Relaxed structures: P-3m1 Ta2C(0001) on R-3m Y2C(0001)

4 cells of Ta2C(0001) on 3 of Y2C(0001), with [2-1-10] along [10-10]; the film is strained by +0.8% and +0.8% in the plane and −0.4% along its normal. The learned potential PET-MAD placed the film on the substrate, for up to three pairs of terminations. DFT then relaxed up to 6 Å on each side of the interface, with the rest of the substrate held and the rest of the film rigid, and the same atoms of each slab alone.

The interface (18 C, 24 Ta and 12 Y atoms), relaxed in r2SCAN+rVV10:
54
Lattice="0 6.253 0 -5.4153 -3.1265 0 0 0 38.4" pbc="T T F"
Y -5.398 -1.03 7.203
Y -1.788 -1.03 7.203
Y -3.593 2.097 7.203
C -3.596 -2.07 8.497
C -5.401 1.056 8.497
C -1.791 1.056 8.497
Y -5.396 -3.114 9.881
Y -3.59 0.013 9.881
Y -1.785 3.139 9.881
Y -1.813 1.023 13.28
Y -3.623 4.149 13.281
Y -0.01 4.151 13.28
C -3.622 -0.02 14.607
C -1.816 3.107 14.59
C -0.012 6.233 14.592
Y -3.615 2.048 15.963
Y 0 2.075 15.964
Y -1.83 5.192 15.962
Ta -3.612 -0.026 18.873
Ta -0.922 1.52 18.938
Ta -3.617 3.127 18.938
Ta -0.879 4.658 18.939
C -1.803 3.105 20.147
C -4.516 -1.577 20.151
C -1.809 -0.028 20.151
C -4.503 1.541 20.152
Ta -5.41 -0.02 21.384
Ta -2.708 1.539 21.383
Ta -5.414 3.105 21.393
Ta -2.709 4.673 21.384
Ta -3.607 -0.017 23.825
Ta -0.899 1.546 23.825
Ta -3.607 3.109 23.825
Ta -0.899 4.672 23.825
C -4.509 -1.58 25.068
C -1.802 -0.017 25.068
C -4.509 1.546 25.068
C -1.802 3.11 25.068
Ta -5.411 -0.016 26.312
Ta -2.703 1.547 26.312
Ta -5.411 3.11 26.312
Ta -2.703 4.673 26.312
Ta -3.601 -0.018 28.725
Ta -0.893 1.546 28.725
Ta -3.601 3.109 28.725
Ta -0.893 4.672 28.725
C -4.504 -1.58 29.954
C -1.797 -0.017 29.954
C -4.504 1.546 29.954
C -1.797 3.11 29.954
Ta -5.407 -0.019 31.205
Ta -2.7 1.545 31.205
Ta -5.407 3.108 31.205
Ta -2.7 4.671 31.205

The strained slab of P-3m1 Ta2C(0001) alone (12 C and 24 Ta atoms), relaxed in r2SCAN+rVV10:
36
Lattice="0 6.253 0 -5.4153 -3.1265 0 0 0 25.6" pbc="T T F"
Ta -3.606 -0.02 6.66
Ta -0.898 1.543 6.66
Ta -3.606 3.106 6.66
Ta -0.898 4.669 6.66
C -4.509 -1.585 7.871
C -1.801 -0.022 7.871
C -4.509 1.542 7.871
C -1.801 3.105 7.871
Ta -5.413 -0.024 9.108
Ta -2.705 1.539 9.108
Ta -5.413 3.102 9.108
Ta -2.705 4.666 9.108
Ta -3.605 -0.019 11.557
Ta -0.897 1.545 11.557
Ta -3.605 3.108 11.557
Ta -0.897 4.671 11.557
C -4.507 -1.581 12.8
C -1.8 -0.018 12.8
C -4.507 1.545 12.8
C -1.8 3.108 12.8
Ta -5.409 -0.018 14.044
Ta -2.701 1.546 14.044
Ta -5.409 3.109 14.044
Ta -2.701 4.672 14.044
Ta -3.599 -0.019 16.457
Ta -0.891 1.544 16.457
Ta -3.599 3.107 16.457
Ta -0.891 4.671 16.457
C -4.502 -1.581 17.686
C -1.795 -0.018 17.686
C -4.502 1.545 17.686
C -1.795 3.108 17.686
Ta -5.405 -0.02 18.937
Ta -2.698 1.544 18.937
Ta -5.405 3.107 18.937
Ta -2.698 4.67 18.937
